Relaxed structures from a DFT study of interstitial H in amorphous In-Ga oxide (In:Ga = 1:2)

They can include metastable forms and reference structures, such as a clean host or a free molecule. Learned potentials proposed many of the starting structures, and made any amorphous part.

A periodic cell (Ga48HIn24O108, charge -1), relaxed in HSE06:
181
Lattice="13.0232 0 0 0 13.0232 0 0 0 13.0232" pbc="T T T"
O 2.374 10.535 0.035
O 0.539 7.207 0.159
O 9.665 9.912 0.44
Ga 11.361 10.576 0.381
Ga 9.396 8.02 0.546
O 9.334 3.304 0.552
O 3.002 1.107 0.679
O 0.538 2.238 0.657
O 12.054 4.351 0.726
O 8.563 6.214 0.67
Ga 2.788 12.252 0.764
Ga 7.518 3.446 0.977
O 9.021 12.468 0.951
In 2.305 8.45 1.077
In 3.577 4.877 1.155
Ga 0.522 5.697 1.231
O 11.124 1.262 1.297
O 6.791 1.756 1.281
O 6.955 9.494 1.351
In 5.152 10.612 1.398
Ga 8.247 10.839 1.628
O 1.008 12.724 1.567
In 5.903 7.569 1.653
O 4.258 8.788 1.859
O 6.626 12.129 1.938
Ga 12.007 2.876 1.997
O 5.269 5.606 2.05
O 2.213 6.301 2.037
Ga 1.74 1.665 2.066
O 11.614 11.003 2.124
O 3.666 11.726 2.339
O 9.522 8.233 2.421
O 2.768 3.554 2.622
O 7.728 4.074 2.732
O 1.586 9.593 2.653
In 10.113 12.867 2.688
Ga 6.814 0.737 2.892
O 12.95 5.248 2.979
In 0.426 11.352 3.041
O 0.251 2.18 3.135
O 10.067 5.572 3.1
O 9.084 10.986 3.313
O 7.023 6.933 3.351
Ga 8.843 6.912 3.436
O 2.797 1.138 3.476
O 10.804 2.893 3.487
Ga 6.301 5.085 3.511
In 10.689 9.545 3.531
O 8.49 0.881 3.673
Ga 9.333 3.931 3.688
Ga 3.936 2.537 3.785
In 1.797 5.117 3.908
O 5.327 0.925 3.967
Ga 11.629 6.071 3.957
O 11.943 7.85 3.977
Ga 2.745 10.017 4.047
Ga 3.714 12.639 3.998
O 5.325 3.659 4.158
O 1.922 11.718 4.446
O 11.377 12.903 4.374
O 12.445 10.291 4.597
O 4.382 10.656 4.649
In 12.236 1.848 4.891
O 3.44 5.618 4.966
H 4.793 9.018 5.079
Ga 0.192 8.518 5.202
O 8.919 7.112 5.291
O 4.83 8.071 5.316
O 2.004 8.874 5.255
O 8.875 4.272 5.41
O 0.682 3.859 5.516
O 6.434 5.457 5.494
O 0.934 6.583 5.483
In 6.851 7.632 5.646
O 10.157 9.805 5.627
In 8.989 1.016 5.703
O 3.518 2.813 5.652
O 11.298 5.545 5.748
In 7.93 10.547 5.697
Ga 11.257 11.489 5.697
Ga 4.695 4.595 5.824
O 3.738 13.02 5.907
O 0.824 1.222 6.06
O 7.363 2.088 6.207
In 3.034 7.275 6.188
In 5.35 1.416 6.259
O 10.734 1.937 6.394
Ga 1.846 2.673 6.392
Ga 12.995 5.31 6.415
Ga 4.528 11.295 6.429
O 6.245 12.161 6.383
O 9.49 12.16 6.419
Ga 7.353 3.938 6.541
Ga 9.549 5.805 6.506
In 1.657 12.395 6.491
O 12.679 11.687 6.837
O 12.444 8.393 6.956
Ga 10.637 8.785 7.09
O 5.512 3.578 7.181
O 2.882 10.99 7.354
O 4.208 5.903 7.472
O 5.045 9.928 7.737
O 8.507 4.827 7.811
O 9.847 7.292 7.835
O 6.731 7.566 7.8
O 2.384 8.17 8.024
O 7.757 10.786 7.978
O 2.126 3.214 8.111
O 5.457 0.841 8.235
Ga 10.988 1.772 8.197
O 0.171 5.555 8.184
O 10.497 10.195 8.279
Ga 6.586 12.332 8.273
Ga 6.613 9.34 8.432
In 0.491 7.595 8.542
Ga 9.406 11.802 8.523
Ga 3.371 9.639 8.579
Ga 12.601 12.099 8.606
O 1.106 0.081 8.66
Ga 5.38 6.66 8.734
O 11.011 13.017 8.722
In 3.917 4.141 8.787
O 8.157 0.2 8.875
O 12.309 2.912 8.855
Ga 0.855 4.08 9.264
O 9.751 2.54 9.385
Ga 8.598 4.467 9.657
O 4.689 8.075 9.688
O 12.81 10.644 9.741
In 9.038 7.693 9.798
O 2.334 5.07 9.915
O 5.33 5.266 9.945
O 5.577 11.89 9.86
Ga 5.057 0.845 9.989
O 7.515 9.101 9.965
O 7.331 3.23 10.069
Ga 11.082 10.089 10.056
Ga 8.126 1.546 10.174
O 4.533 2.715 10.243
Ga 1.671 0.659 10.253
Ga 11.284 3.416 10.349
O 3.015 10.354 10.275
O 7.93 6.086 10.388
O 9.707 11.235 10.424
O 10.899 8.334 10.482
O 0.526 7.68 10.57
O 3.435 0.366 10.766
O 12.832 4.525 10.864
O 10.059 4.685 10.882
O 1.471 2.384 10.982
Ga 5.805 3.858 11.136
Ga 4.466 11.185 11.137
O 6.442 1.129 11.22
In 1.189 10.562 11.349
In 1.765 6.22 11.471
Ga 4.672 7.98 11.509
O 0.929 12.632 11.571
O 9.04 0.905 11.718
Ga 7.246 9.648 11.718
O 11.634 2.258 11.809
Ga 12.218 7.878 11.904
O 5.371 9.665 11.899
In 3.311 2.226 12.005
O 8.253 8.149 12.101
Ga 9.374 12.082 12.052
Ga 7.427 6.264 12.193
O 7.61 11.368 12.2
Ga 0.335 3.409 12.263
O 3.106 7.543 12.322
O 12.544 9.655 12.376
O 11.251 12.127 12.44
O 6.981 4.39 12.512
O 4.398 3.829 12.606
O 5.809 7.019 12.612
Ga 10.125 1.843 12.839
O 4.674 12.028 12.821
In 6.606 0.072 12.965
In 12.743 0.42 13.017
O 1.622 4.687 12.988
In 10.238 5.133 12.975
O 10.92 7.112 12.952

A periodic cell (Ga48In24O108), relaxed in r2SCAN:
180
Lattice="13.0232 0 0 0 13.0232 0 0 0 13.0232" pbc="T T T"
O 0.483 7.189 0.144
Ga 11.326 10.581 0.482
O 2.972 1.067 0.588
O 0.529 2.259 0.583
O 9.335 3.306 0.585
O 9.641 9.865 0.627
O 8.495 6.182 0.71
Ga 9.301 7.995 0.675
Ga 2.745 12.219 0.709
O 12.062 4.423 0.774
Ga 7.479 3.406 0.903
In 3.559 4.99 0.931
O 9.065 12.464 1.015
In 2.223 8.508 1.112
O 11.165 1.26 1.233
O 6.788 1.721 1.254
Ga 0.51 5.696 1.265
O 6.898 9.452 1.489
O 0.96 12.759 1.516
In 5.106 10.631 1.574
Ga 8.185 10.866 1.645
In 5.819 7.562 1.687
Ga 12.094 2.869 1.916
O 5.289 5.525 1.902
O 6.641 12.116 1.921
Ga 1.725 1.596 1.966
O 2.212 6.433 1.981
O 4.173 8.791 1.963
O 11.498 11.052 2.23
O 3.553 11.787 2.315
O 2.696 3.774 2.419
O 9.343 8.186 2.582
O 1.409 9.735 2.614
O 7.66 4.045 2.667
In 10.182 12.951 2.683
Ga 6.868 0.716 2.878
O 0.363 2.268 3.083
O 13.016 5.369 3.077
In 0.301 11.562 3.135
O 9.981 5.589 3.208
O 2.944 1.223 3.318
O 10.861 2.888 3.355
Ga 6.154 4.923 3.413
Ga 9.332 3.842 3.499
O 6.815 6.808 3.504
O 8.922 11.031 3.457
Ga 8.676 6.852 3.596
In 10.545 9.56 3.622
O 8.557 0.939 3.656
Ga 3.604 2.827 3.709
In 2.008 5.413 3.902
Ga 2.688 10.154 3.913
Ga 11.6 6.136 3.957
O 11.942 7.932 3.979
Ga 3.846 12.734 4.012
O 5.545 0.732 4.097
O 11.696 0.004 4.181
O 5.194 3.55 4.174
O 4.362 10.823 4.392
O 1.866 11.794 4.462
O 3.892 6.084 4.747
O 12.201 10.388 4.732
In 12.307 2.043 4.856
O 1.962 8.925 5.12
O 8.941 3.61 5.244
O 2.771 3.7 5.198
Ga 0.141 8.702 5.187
O 8.553 6.932 5.447
In 9.03 1.403 5.647
O 6.428 5.12 5.639
O 1.1 6.494 5.587
O 9.673 9.479 5.618
In 8.219 11.017 5.581
In 6.433 7.215 5.715
Ga 11.495 11.906 5.684
O 3.653 0.354 5.803
O 0.087 3.79 5.823
Ga 4.508 4.616 5.819
O 11.173 5.843 5.809
O 4.954 8.619 5.893
O 0.897 1.247 5.986
In 3.095 7.47 6.183
Ga 4.805 10.55 6.174
O 6.343 11.732 6.151
O 9.721 12.356 6.206
In 5.385 1.34 6.262
O 10.881 1.829 6.423
Ga 1.61 2.847 6.378
Ga 7.579 3.899 6.456
Ga 12.869 5.451 6.478
In 1.91 12.479 6.524
O 7.332 2.077 6.616
Ga 9.584 6.156 6.767
O 12.878 11.766 6.834
O 12.404 8.479 6.92
O 4.816 3.263 7.046
Ga 10.603 8.967 7.111
O 3.176 10.847 7.124
O 4.222 5.931 7.4
O 8.647 4.846 7.74
O 6.759 7.452 7.83
O 7.962 10.699 7.846
O 9.847 7.511 8.011
O 2.415 8.292 8.028
O 5.417 0.457 8.148
O 1.969 3.32 8.082
O 5.345 10.188 8.115
Ga 11.06 1.781 8.22
O 0.01 5.766 8.261
O 10.655 10.39 8.258
Ga 6.493 11.974 8.296
Ga 6.856 9.211 8.387
O 1.263 0.026 8.648
In 0.498 7.796 8.57
Ga 3.517 9.693 8.604
Ga 9.458 11.845 8.649
Ga 12.701 12.113 8.599
O 11.1 0.007 8.793
In 3.809 4.085 8.754
Ga 5.33 6.622 8.767
O 8.114 0.089 8.885
O 12.292 2.998 8.877
Ga 0.76 4.249 9.2
O 9.757 2.517 9.377
Ga 8.598 4.483 9.635
O 4.635 8.034 9.699
O 12.883 10.619 9.708
Ga 5.147 0.768 9.924
O 7.324 3.211 9.877
O 2.287 5.168 9.86
O 5.311 5.17 9.867
O 7.638 9.156 9.985
Ga 8.15 1.525 10.102
O 4.534 2.61 10.111
In 9.115 7.693 10.069
Ga 11.147 10.151 10.085
O 5.801 11.907 10.128
O 3.057 10.411 10.245
Ga 1.767 0.592 10.267
Ga 11.27 3.448 10.367
O 7.883 6.088 10.38
O 10.994 8.388 10.518
O 9.699 11.199 10.477
O 0.61 7.939 10.627
O 3.532 0.262 10.762
O 12.829 4.575 10.884
O 10.039 4.726 10.876
O 1.539 2.331 10.968
Ga 5.831 3.744 11.023
O 6.444 1.269 11.233
Ga 4.469 11.207 11.186
In 1.209 10.436 11.332
In 1.71 6.3 11.439
Ga 4.641 7.971 11.528
O 0.963 12.555 11.541
O 9.027 0.896 11.709
Ga 7.212 9.659 11.716
O 11.625 2.263 11.779
O 5.362 9.637 11.906
In 3.412 2.164 11.953
Ga 12.202 7.933 11.99
Ga 9.373 12.095 12.103
Ga 0.456 3.407 12.175
Ga 7.372 6.202 12.213
O 8.224 8.151 12.155
O 7.649 11.319 12.345
O 7.034 4.313 12.393
O 3.112 7.496 12.397
O 11.239 12.078 12.441
O 4.447 3.826 12.47
O 12.536 9.69 12.489
O 5.77 6.981 12.622
Ga 10.118 1.858 12.82
In 6.545 0.061 12.915
In 12.735 0.427 12.902
O 1.629 4.739 12.941
O 4.675 11.995 12.884
In 10.234 5.149 13.011
O 10.836 7.157 12.982
O 2.41 10.479 13.021
